Relaxed structures from a DFT study of these cases:
- an O vacancy with added N near the interface of amorphous Al2O3 on amorphous InGa3Zn2O8
- an O vacancy near the interface of amorphous Al2O3 on amorphous InGa3Zn2O8

They can include metastable forms and reference structures, such as a clean host or a free molecule. Learned potentials proposed many of the starting structures, and made any amorphous part.

A periodic cell (Al52Ga30In10NO157Zn20, charge -1), relaxed in HSE06:
270
Lattice="11 0 0 0 11 0 0 0 25.3497" pbc="T T T"
O 7.88 9.378 0.2
Ga 8.346 3.978 0.257
O 0.244 9.912 0.265
In 2.552 3.859 0.468
Zn 7.565 0.311 0.728
Zn 3.578 0.593 0.655
Ga 5.513 5.402 0.942
N 5.464 7.355 0.901
Ga 9.569 9.066 0.937
Ga 3.565 7.913 1.014
O 1.551 7.774 1.143
O 5.833 3.086 1.189
O 8.999 5.497 1.164
In 0.046 6.202 1.254
O 3.751 5.131 1.532
O 8.939 2.85 1.604
O 3.332 9.908 1.632
O 0.316 0.964 1.744
O 2.944 2.172 1.655
Zn 10.884 2.86 1.682
Zn 1.391 9.732 1.9
O 6.27 0.283 2.187
O 8.96 10.515 2.159
O 0.744 4.447 2.345
O 9.898 7.783 2.322
Ga 6.03 2.032 2.606
O 6.093 5.445 2.798
Zn 8.303 6.374 2.804
O 3.825 7.839 2.92
Ga 5.612 7.253 3.127
Ga 10.262 0.355 3.15
O 7.288 7.965 3.247
Zn 8.607 3.661 3.284
Zn 4.415 4.552 3.337
Ga 2.812 1.955 3.449
Ga 3.826 9.752 3.475
In 7.26 9.974 3.515
O 0.349 9.815 3.599
O 4.623 2.542 3.822
O 0.956 6.713 3.903
O 2.769 0.233 3.956
O 7.253 2.387 3.952
Ga 10.704 8.049 3.972
Ga 1.242 4.804 4.078
O 10.003 1.811 4.276
O 8.795 5.203 4.323
O 5.383 9.829 4.432
Zn 2.811 7.096 4.455
O 1.74 2.883 4.57
O 3.086 5.138 4.656
O 8.628 10.653 4.97
O 5.102 7.23 5.088
O 2.914 8.908 5.144
Zn 1.571 10.31 5.125
Ga 8.323 1.499 5.228
Ga 5.539 2.516 5.488
O 6.047 4.234 5.709
O 10.067 8.009 5.663
Zn 10.76 2.862 5.847
O 0.563 4.67 5.835
Ga 4.624 8.821 5.978
O 6.663 1.187 6.134
In 7.896 4.963 6.224
Zn 4.941 5.777 6.263
O 8.827 2.817 6.51
In 2.504 3.845 6.475
Zn 10.802 6.318 6.601
O 4.084 2.418 6.679
In 9.145 9.57 6.728
O 0.567 10.301 6.716
O 4.555 10.434 7.001
O 7.122 9.195 7.254
Ga 6.317 10.83 7.348
O 1.005 2.456 7.456
O 9.252 5.709 7.502
O 1.377 7.056 7.49
O 6.348 6.061 7.643
O 3.719 5.086 7.665
Zn 1.532 0.583 7.78
O 4.239 8.064 7.81
Ga 0.886 8.745 7.784
O 8.9 0.256 8.124
Ga 4.472 1.925 8.399
In 8.053 2.215 8.47
O 10.146 8.808 8.477
O 6.143 1.156 8.701
Zn 2.959 6.682 8.658
Ga 3.89 9.788 8.674
In 6.195 7.836 8.775
O 3.183 0.752 8.891
Ga 5.454 4.849 8.864
O 2.052 9.559 8.9
O 7.134 3.995 9.036
Ga 0.385 2.742 9.204
Zn 8.788 5.123 9.256
O 9.665 3.214 9.544
O 4.499 3.304 9.61
O 0.27 0.891 9.745
O 5.482 9.689 9.674
Ga 9.606 10.968 9.834
O 1.614 3.954 9.856
O 4.854 6.285 9.945
Ga 9.514 7.904 9.927
O 7.792 7.32 9.987
Zn 1.952 0.061 10.363
O 10.069 6.234 10.41
Zn 6.3 0.25 10.56
O 8.223 1.025 10.598
O 2.139 6.905 10.655
Ga 3.111 3.341 10.802
O 9.796 9.477 10.999
In 0.753 5.398 11.201
O 2.978 9.802 11.354
O 2.47 1.757 11.526
In 9.167 2.614 11.68
Zn 7.834 6.314 11.741
Ga 4.422 6.365 11.739
Ga 2.204 8.279 11.91
O 3.577 4.652 12.035
O 5.337 1.024 12.081
O 10.988 3.556 12.076
O 8.185 4.452 12.15
O 6.064 6.907 12.409
Zn 3.689 0.16 12.532
O 10.307 1.077 12.828
Ga 1.086 1.548 12.793
Ga 9.854 9.097 12.851
O 3.501 7.462 12.992
O 8.496 7.842 12.981
O 0.632 8.329 13.005
O 0.68 5.649 13.309
Ga 6.205 1.855 13.425
O 1.986 0.071 13.524
Ga 6.732 8.235 13.539
O 8.045 2.108 13.633
O 6.003 3.66 13.716
Al 0.15 4.068 13.836
Zn 4.128 4.141 13.771
Al 7.834 4.088 13.84
O 6.567 10.025 13.801
O 1.369 2.802 14.05
Al 0.725 7.068 14.286
O 9.716 10.026 14.436
Ga 9.457 0.95 14.577
O 9.543 4.037 14.602
O 7.509 5.605 14.805
Al 3.76 7.502 14.827
O 4.216 5.706 15.029
O 5.535 1.356 15.134
O 5.787 7.609 15.105
O 3.403 9.304 15.106
Al 2.043 10.482 15.154
O 2.111 6.817 15.288
O 10.35 7.289 15.332
Al 6.494 10.836 15.332
O 3.324 3.437 15.518
Al 5.891 5.789 15.634
Al 8.79 6.498 15.732
Al 1.503 2.522 15.821
O 8.086 0.378 15.916
O 10.567 1.918 15.883
O 0.849 4.302 15.89
Al 2.553 5.134 15.864
Al 9.979 9.003 15.935
O 0.706 9.666 16.036
O 2.326 0.967 16.054
O 8.301 8.219 16.104
Al 4.829 2.705 16.171
Al 9.867 3.581 16.383
O 5.859 4.131 16.498
O 5.773 9.797 16.533
Al 6.629 8.212 16.748
Al 4.107 9.354 16.753
O 9.05 5.195 16.937
O 8.165 2.885 16.962
O 4.099 7.642 17.021
O 6.744 6.374 17.183
Al 7.384 4.433 17.368
Al 8.046 1.222 17.476
O 2.645 5.302 17.609
O 2.945 10.207 17.636
O 4.395 1.955 17.666
O 1.631 2.582 17.773
Al 1.198 9.636 17.768
Al 2.766 1.039 17.911
Al 2.923 6.974 18.143
O 10.274 9.134 18.104
O 10.415 3.491 18.201
O 1.474 7.969 18.228
O 6.625 0.625 18.335
Al 1.27 4.347 18.348
O 9.457 0.84 18.471
Al 0.017 1.824 18.528
O 6.917 8.53 18.478
O 0.981 0.23 18.576
O 0.207 5.747 18.598
Al 7.332 6.831 18.941
Al 9.551 5.076 18.963
Al 10.832 7.453 18.954
O 7.601 4.791 19.091
O 9.079 6.879 19.083
Al 5.227 1.56 19.213
Al 9.553 10.276 19.33
Al 6.457 10.055 19.406
O 4.779 9.369 19.605
O 3.478 0.948 19.66
O 3.538 6.791 19.764
O 6.047 2.917 20.144
O 1.96 4.259 20.08
O 6.033 6.433 20.088
O 0.564 1.92 20.241
O 8.061 10.112 20.204
Al 1.073 0.172 20.469
Al 6.222 4.703 20.549
O 5.791 0.466 20.615
Al 4.978 7.842 20.591
O 2.177 9.754 20.579
O 9.862 4.722 20.689
O 0.266 7.514 20.67
Al 3.853 10.478 20.656
Al 3.017 5.506 20.832
O 10.526 10.348 20.76
Al 1.375 3.051 21.262
O 4.442 4.608 21.409
Al 6.658 1.813 21.493
Al 0.111 5.855 21.542
Al 1.8 8.169 21.529
O 6.34 8.63 21.502
O 3.679 8.201 21.848
O 1.87 6.269 21.926
Al 7.695 9.59 21.864
O 8.329 2.379 21.984
O 7.252 4.902 22.058
Al 8.95 4.253 22.176
O 1.087 0.422 22.257
O 2.754 2.463 22.267
O 0.476 3.996 22.414
O 3.983 10.942 22.454
Al 10.696 10.195 22.576
Al 4.209 3.39 22.678
O 9.165 9.068 22.703
O 7.186 0.129 22.793
O 5.69 2.441 22.849
O 9.834 6.067 22.761
Al 2.555 0.826 23.037
O 0.867 8.847 23.009
Al 8.518 1.37 23.455
Al 6.631 5.793 23.474
O 5.059 6.424 23.462
Al 4.279 7.952 23.462
Al 5.457 10.838 23.477
Al 9.297 7.498 23.566
O 10.018 0.484 23.843
O 9.311 3.812 23.97
Al 0.087 3.967 24.1
O 7.624 7.144 24.059
O 5.489 9.173 24.063
O 4.107 3.5 24.43
O 2.937 8.198 24.566
O 2.125 0.54 24.683
O 7.57 1.874 24.85
Al 5.75 2.566 24.801
Al 1.114 8.432 24.762
O 5.131 0.844 24.874
O 6.679 4.636 24.874
O 1.014 5.127 25.032
O 10.346 7.709 24.981
O 0.524 2.579 25.087
Al 6.61 8.237 25.1
Al 0.418 0.753 25.221

A periodic cell (Al52Ga30In10NO157Zn20, charge +3), relaxed in HSE06:
270
Lattice="11 0 0 0 11 0 0 0 25.3497" pbc="T T T"
O 7.733 9.423 0.057
Ga 8.333 3.836 0.263
Ga 2.428 6.316 0.329
O 0.319 9.904 0.298
In 2.775 3.242 0.376
Zn 7.274 0.302 0.513
Zn 3.847 0.155 0.668
N 5.931 7.242 0.738
Ga 9.434 9.138 0.834
O 3.614 5.138 0.998
Ga 5.533 5.125 1.054
O 1.324 7.558 1.145
O 5.788 3.175 1.198
O 8.691 5.485 1.154
In 10.649 6.194 1.214
O 9.043 2.854 1.647
O 5.543 7.959 1.627
O 0.364 1.058 1.74
O 3.253 1.835 1.739
Zn 10.955 2.931 1.709
Zn 1.401 9.398 1.941
O 3.26 9.771 1.897
O 8.916 10.549 2.068
O 6.14 0.308 2.18
O 9.756 7.855 2.246
O 0.59 4.606 2.304
Ga 5.898 2.062 2.636
O 5.734 5.62 2.9
Zn 8.217 6.251 2.885
Ga 10.239 0.395 3.06
Zn 8.685 3.465 3.391
In 7.27 9.947 3.362
Ga 2.807 1.936 3.5
O 7.429 7.877 3.483
O 0.299 9.834 3.559
Ga 3.767 9.892 3.611
Ga 5.73 7.346 3.736
O 4.564 2.606 3.896
Ga 10.513 8.106 3.928
O 7.163 2.346 3.95
Ga 1.118 4.856 4.03
O 0.78 6.782 3.998
Zn 4.591 4.652 4.073
O 5.372 9.29 4.183
O 2.899 0.333 4.323
O 9.864 1.773 4.288
O 1.638 2.941 4.405
O 8.6 5.075 4.363
O 2.884 5.232 4.756
O 8.49 10.578 4.939
O 2.91 8.804 4.998
Zn 1.501 10.265 5.104
Ga 8.145 1.385 5.238
Zn 2.209 7.022 5.329
O 5.005 7.041 5.377
Ga 5.386 2.397 5.589
O 9.84 7.991 5.595
O 5.818 4.202 5.695
O 0.335 4.626 5.746
Zn 10.523 2.852 5.897
O 6.455 0.993 6.064
Ga 4.497 8.677 6.12
In 7.726 4.859 6.268
O 8.592 2.726 6.539
In 2.257 3.791 6.451
Zn 10.555 6.311 6.475
O 3.92 2.432 6.723
Zn 4.718 5.635 6.675
In 8.926 9.479 6.72
O 0.478 10.294 6.663
O 4.405 10.325 6.96
O 1.308 7.144 7.115
O 6.908 9.074 7.206
O 0.852 2.42 7.42
O 9.126 5.611 7.49
Ga 6.154 10.738 7.466
O 3.229 5.1 7.688
Ga 0.747 8.756 7.718
Zn 1.426 0.552 7.765
O 6.255 5.856 7.817
O 4.108 7.966 7.919
O 8.757 0.134 8.15
Ga 4.346 1.949 8.436
O 10.031 8.653 8.378
In 8.017 2.139 8.567
O 6.043 1.205 8.664
Zn 2.733 6.637 8.745
Ga 3.752 9.758 8.722
O 3.096 0.706 8.867
In 6.107 7.774 8.851
O 1.915 9.497 8.877
Ga 0.379 2.707 9.225
O 7.228 3.908 9.348
Ga 5.64 4.772 9.263
Zn 8.861 5.049 9.299
O 5.466 9.763 9.527
O 9.668 3.157 9.557
O 4.452 3.333 9.631
O 0.221 0.843 9.692
O 1.567 3.945 9.872
Ga 9.457 7.893 9.931
Ga 9.548 10.947 9.85
O 7.729 7.355 10.026
O 4.883 6.252 10.072
Zn 1.872 0.043 10.376
O 10.026 6.221 10.399
Zn 6.247 0.274 10.564
O 8.175 1.024 10.589
O 1.988 6.918 10.574
Ga 3.057 3.371 10.842
O 9.814 9.46 10.964
In 0.683 5.377 11.24
O 3.003 9.776 11.249
O 2.431 1.751 11.483
In 9.146 2.617 11.709
Zn 7.873 6.329 11.788
Ga 4.486 6.342 11.868
Ga 2.188 8.27 11.85
O 5.309 1.035 12.075
O 10.989 3.531 12.114
O 3.568 4.656 12.069
O 8.228 4.477 12.182
Zn 3.663 0.152 12.488
O 6.109 6.92 12.477
O 10.289 1.054 12.797
Ga 1.058 1.567 12.771
Ga 9.887 9.12 12.841
O 3.475 7.472 12.959
O 8.532 7.869 12.978
O 0.65 8.329 12.981
O 0.679 5.646 13.326
Ga 6.209 1.86 13.416
O 1.963 0.057 13.456
O 8.052 2.111 13.631
Ga 6.785 8.279 13.565
O 6.024 3.673 13.685
Zn 4.148 4.094 13.785
O 6.613 10.071 13.794
Al 0.169 4.063 13.89
Al 7.845 4.102 13.861
O 1.382 2.774 14.057
Al 0.74 7.08 14.282
O 9.748 10.041 14.429
Ga 9.468 0.953 14.573
O 9.547 4.03 14.633
O 7.53 5.622 14.829
Al 3.763 7.515 14.803
O 4.235 5.72 14.99
O 5.563 1.388 15.137
O 5.796 7.644 15.1
O 3.395 9.321 15.056
Al 2.033 10.494 15.093
O 2.127 6.825 15.289
O 10.375 7.307 15.342
Al 6.528 10.878 15.327
O 3.352 3.427 15.513
Al 5.902 5.824 15.629
Al 8.815 6.52 15.738
Al 1.535 2.501 15.823
Al 2.577 5.122 15.814
O 8.12 0.403 15.925
O 10.577 1.911 15.91
O 0.872 4.297 15.865
Al 9.999 9.024 15.924
O 2.371 0.94 16.044
O 0.733 9.685 16.029
O 8.319 8.242 16.093
Al 4.866 2.724 16.186
Al 9.868 3.576 16.394
O 5.876 4.168 16.495
O 5.784 9.841 16.511
Al 6.64 8.253 16.719
Al 4.118 9.394 16.674
O 8.181 2.92 17.024
O 9.066 5.22 16.967
O 4.108 7.684 16.991
O 6.736 6.422 17.198
Al 7.381 4.479 17.384
Al 8.101 1.242 17.482
O 2.67 5.288 17.556
O 4.46 1.984 17.696
Al 1.25 9.678 17.746
O 3.038 10.212 17.694
O 1.671 2.577 17.751
Al 2.842 1.053 17.906
Al 2.886 6.97 18.016
O 10.308 9.175 18.123
O 10.467 3.521 18.191
O 1.504 8.014 18.219
Al 1.286 4.349 18.291
O 6.684 0.647 18.35
O 6.921 8.603 18.443
O 9.474 0.836 18.526
Al 0.049 1.827 18.511
O 1.046 0.247 18.579
O 0.276 5.802 18.574
Al 9.607 5.151 18.889
Al 7.364 6.919 18.926
Al 10.86 7.512 18.916
O 9.114 6.939 19.034
O 7.569 4.913 19.109
Al 5.316 1.623 19.259
Al 6.544 10.133 19.381
Al 9.566 10.257 19.376
O 3.532 6.737 19.649
O 3.572 0.968 19.68
O 4.991 9.358 19.914
O 2.003 4.239 20.03
O 0.598 1.933 20.222
O 6.125 2.988 20.176
O 6.138 6.639 20.244
O 8.07 9.917 20.285
Al 1.124 0.199 20.447
Al 6.325 4.783 20.545
Al 4.756 7.722 20.457
O 9.946 4.839 20.613
O 2.253 9.77 20.599
O 5.945 0.528 20.657
O 0.258 7.604 20.656
Al 3.911 10.541 20.683
Al 3.02 5.476 20.767
O 10.554 10.432 20.796
Al 1.416 3.053 21.225
O 4.507 4.736 21.433
Al 0.164 5.918 21.431
Al 6.915 1.873 21.515
Al 1.782 8.217 21.512
O 1.892 6.301 21.827
O 8.549 2.701 21.915
O 3.722 8.103 21.876
O 7.326 5.018 22.046
Al 7.927 9.972 22.046
Al 9.062 4.412 22.107
O 1.178 0.494 22.245
O 2.84 2.491 22.198
O 0.554 4.008 22.395
Al 4.337 3.353 22.537
O 3.996 10.955 22.456
O 7.741 0.591 22.629
Al 10.791 10.342 22.61
O 9.947 6.059 22.744
O 5.86 2.533 22.792
O 9.322 9.196 22.77
O 6.496 9.341 22.823
Al 2.624 0.898 23.04
O 0.923 8.947 23.01
Al 9.366 7.546 23.425
Al 8.836 1.778 23.464
Al 6.706 5.775 23.497
Al 5.352 10.564 23.5
Al 4.056 7.906 23.566
O 5.27 6.704 23.732
O 10.235 0.685 23.935
O 7.744 7.132 23.889
O 9.463 3.734 24.039
Al 0.225 4.037 24.079
O 4.21 3.374 24.31
O 2.575 7.605 24.402
Al 6.571 8.365 24.46
O 4.849 9.183 24.531
O 2.311 0.617 24.735
Al 5.884 2.591 24.657
Al 0.953 8.421 24.727
O 5.386 0.771 24.824
O 6.67 4.573 24.821
O 7.671 2.052 24.865
O 10.241 7.76 24.941
O 0.977 5.306 25.029
O 0.821 2.699 25.116
Al 0.559 0.756 25.276

A periodic cell (Al52Ga30In10NO157Zn20, charge +3, net moment 2 μB), relaxed in HSE06:
270
Lattice="11 0 0 0 11 0 0 0 25.3497" pbc="T T T"
O 7.712 9.406 0.059
Ga 8.348 3.823 0.267
Ga 2.475 6.341 0.35
O 0.317 9.904 0.292
In 2.714 3.274 0.362
Zn 7.28 0.289 0.521
Zn 3.823 0.206 0.667
Ga 9.419 9.115 0.838
N 5.811 7.287 0.895
O 3.628 5.127 1.012
Ga 5.513 4.989 1.077
O 8.759 5.451 1.149
O 5.782 3.091 1.186
In 10.694 6.187 1.239
O 1.349 7.568 1.151
O 0.353 1.048 1.741
O 3.214 1.882 1.737
O 9.025 2.822 1.656
Zn 10.938 2.918 1.724
O 5.056 7.806 1.722
Zn 1.39 9.425 1.942
O 3.225 9.865 1.912
O 8.912 10.541 2.061
O 6.138 0.28 2.184
O 9.767 7.845 2.245
O 0.623 4.579 2.306
Ga 5.908 2.026 2.656
Zn 8.185 6.243 2.836
O 5.808 5.55 2.859
Ga 10.231 0.387 3.064
Zn 8.682 3.475 3.39
O 7.401 7.885 3.398
In 7.28 9.946 3.377
Ga 2.805 1.949 3.505
Ga 5.705 7.363 3.646
O 0.291 9.831 3.567
Ga 3.776 9.929 3.611
O 4.574 2.597 3.896
Ga 10.517 8.095 3.926
O 7.175 2.337 3.951
Ga 1.136 4.849 4.037
O 0.79 6.774 3.981
Zn 4.625 4.657 4.076
O 5.377 9.33 4.215
O 2.9 0.357 4.348
O 9.875 1.777 4.286
O 8.602 5.092 4.345
O 1.643 2.944 4.432
O 2.907 5.232 4.746
O 8.512 10.583 4.939
O 2.919 8.81 4.977
Zn 1.506 10.262 5.099
Ga 8.163 1.39 5.244
Zn 2.225 7.029 5.31
O 5.015 7.034 5.3
Ga 5.394 2.397 5.595
O 9.839 7.986 5.59
O 5.829 4.202 5.69
O 0.35 4.638 5.753
Zn 10.542 2.86 5.891
O 6.475 1.002 6.072
Ga 4.536 8.688 6.066
In 7.737 4.871 6.254
O 8.609 2.735 6.537
In 2.274 3.801 6.461
Zn 10.567 6.317 6.481
Zn 4.729 5.671 6.646
O 3.93 2.434 6.727
In 8.949 9.483 6.722
O 0.496 10.291 6.67
O 4.425 10.327 6.939
O 1.325 7.144 7.1
O 6.928 9.077 7.193
O 0.86 2.431 7.423
O 9.132 5.617 7.488
Ga 6.17 10.738 7.463
O 3.263 5.107 7.686
Ga 0.769 8.752 7.721
Zn 1.434 0.568 7.751
O 6.263 5.864 7.797
O 4.139 7.958 7.865
O 8.767 0.136 8.149
Ga 4.352 1.942 8.437
O 10.051 8.648 8.375
In 8.02 2.143 8.562
O 6.049 1.201 8.667
Zn 2.761 6.645 8.744
Ga 3.768 9.749 8.679
O 3.098 0.695 8.85
In 6.121 7.775 8.833
O 1.947 9.461 8.888
Ga 0.381 2.706 9.229
Ga 5.63 4.775 9.236
O 7.223 3.915 9.331
Zn 8.86 5.051 9.293
O 5.469 9.758 9.511
O 9.669 3.157 9.557
O 4.454 3.33 9.628
O 0.232 0.839 9.686
O 1.573 3.946 9.869
Ga 9.466 7.892 9.927
Ga 9.555 10.952 9.852
O 7.736 7.354 10.018
O 4.88 6.258 10.054
Zn 1.887 0.03 10.364
O 10.031 6.22 10.397
Zn 6.246 0.271 10.561
O 8.177 1.025 10.586
O 2.001 6.915 10.574
Ga 3.061 3.37 10.84
O 9.817 9.461 10.961
In 0.69 5.377 11.237
O 3.004 9.778 11.268
O 2.433 1.749 11.478
In 9.146 2.619 11.708
Zn 7.873 6.331 11.782
Ga 4.486 6.344 11.854
Ga 2.191 8.27 11.851
O 5.311 1.034 12.074
O 10.989 3.532 12.11
O 3.573 4.656 12.063
O 8.226 4.478 12.181
Zn 3.663 0.154 12.496
O 6.109 6.923 12.466
O 10.289 1.056 12.795
Ga 1.059 1.567 12.767
Ga 9.887 9.119 12.837
O 3.477 7.467 12.958
O 8.53 7.87 12.974
O 0.648 8.327 12.979
O 0.68 5.645 13.324
Ga 6.208 1.861 13.415
O 1.961 0.063 13.462
O 8.051 2.112 13.631
Ga 6.782 8.278 13.562
O 6.023 3.673 13.687
Zn 4.149 4.101 13.784
O 6.61 10.07 13.793
Al 0.167 4.063 13.886
Al 7.844 4.104 13.86
O 1.38 2.775 14.055
Al 0.738 7.079 14.281
O 9.746 10.041 14.426
Ga 9.467 0.955 14.572
O 9.545 4.033 14.632
O 7.529 5.624 14.829
Al 3.763 7.514 14.8
O 4.234 5.721 14.993
O 5.562 1.388 15.136
O 5.796 7.644 15.099
O 3.392 9.32 15.058
Al 2.031 10.495 15.096
O 2.126 6.826 15.288
O 10.373 7.307 15.339
Al 6.526 10.878 15.326
O 3.35 3.429 15.512
Al 5.901 5.824 15.631
Al 8.814 6.52 15.74
Al 1.533 2.502 15.822
Al 2.574 5.122 15.815
O 8.118 0.404 15.925
O 10.575 1.912 15.91
O 0.87 4.298 15.866
Al 9.997 9.024 15.919
O 2.369 0.941 16.047
O 0.73 9.685 16.032
O 8.318 8.243 16.095
Al 4.864 2.725 16.185
Al 9.867 3.579 16.395
O 5.875 4.168 16.497
O 5.782 9.842 16.511
Al 6.638 8.254 16.719
Al 4.116 9.394 16.675
O 8.179 2.922 17.026
O 9.064 5.221 16.97
O 4.11 7.685 16.995
O 6.735 6.423 17.2
Al 7.379 4.479 17.39
Al 8.099 1.243 17.481
O 2.666 5.289 17.558
O 4.457 1.987 17.697
Al 1.248 9.677 17.749
O 3.035 10.213 17.695
O 1.668 2.578 17.752
Al 2.839 1.055 17.907
Al 2.888 6.971 18.019
O 10.309 9.175 18.129
O 10.465 3.523 18.194
O 1.504 8.013 18.222
Al 1.285 4.349 18.295
O 6.681 0.651 18.352
O 6.917 8.603 18.445
O 9.472 0.837 18.526
Al 0.046 1.829 18.511
O 1.042 0.247 18.581
O 0.275 5.801 18.587
Al 9.604 5.151 18.893
Al 7.362 6.92 18.929
Al 10.858 7.514 18.918
O 9.112 6.94 19.035
O 7.567 4.914 19.116
Al 5.311 1.629 19.261
Al 6.54 10.135 19.381
Al 9.564 10.258 19.377
O 3.568 0.971 19.681
O 3.537 6.734 19.651
O 4.989 9.359 19.918
O 2.006 4.237 20.033
O 0.594 1.935 20.223
O 6.117 2.995 20.186
O 6.143 6.641 20.255
O 8.067 9.92 20.285
Al 1.118 0.2 20.448
Al 4.758 7.722 20.464
Al 6.327 4.789 20.563
O 9.936 4.844 20.621
O 2.247 9.772 20.597
O 5.939 0.532 20.657
O 0.252 7.611 20.659
Al 3.905 10.542 20.682
Al 3.018 5.476 20.77
O 10.547 10.434 20.8
Al 1.412 3.054 21.228
Al 0.158 5.925 21.429
Al 6.905 1.874 21.517
O 4.504 4.745 21.452
Al 1.779 8.219 21.512
O 1.886 6.302 21.824
O 8.542 2.695 21.915
O 3.713 8.107 21.875
Al 7.93 9.967 22.044
Al 9.065 4.405 22.118
O 7.327 5.017 22.075
O 1.174 0.495 22.245
O 2.837 2.497 22.205
O 0.545 4.006 22.397
O 3.992 10.957 22.456
O 7.722 0.584 22.633
Al 4.331 3.361 22.552
Al 10.79 10.339 22.613
O 5.852 2.534 22.801
O 9.954 6.06 22.755
O 9.32 9.19 22.777
O 6.495 9.334 22.81
Al 2.62 0.901 23.038
O 0.927 8.948 23.012
Al 9.375 7.544 23.446
Al 8.827 1.767 23.457
Al 6.725 5.785 23.529
Al 5.355 10.564 23.492
Al 4.061 7.92 23.563
O 5.332 6.777 23.7
O 10.222 0.676 23.928
O 9.453 3.747 24.032
O 7.767 7.129 23.954
Al 0.218 4.051 24.081
O 4.201 3.372 24.328
O 2.585 7.604 24.397
Al 6.552 8.36 24.436
O 4.852 9.193 24.532
O 2.298 0.635 24.732
Al 5.866 2.549 24.661
Al 0.964 8.426 24.73
O 5.383 0.758 24.824
O 7.667 2.054 24.857
O 6.654 4.607 24.88
O 1.046 5.274 25.046
O 10.263 7.75 24.951
O 0.773 2.691 25.113
Al 0.543 0.756 25.275
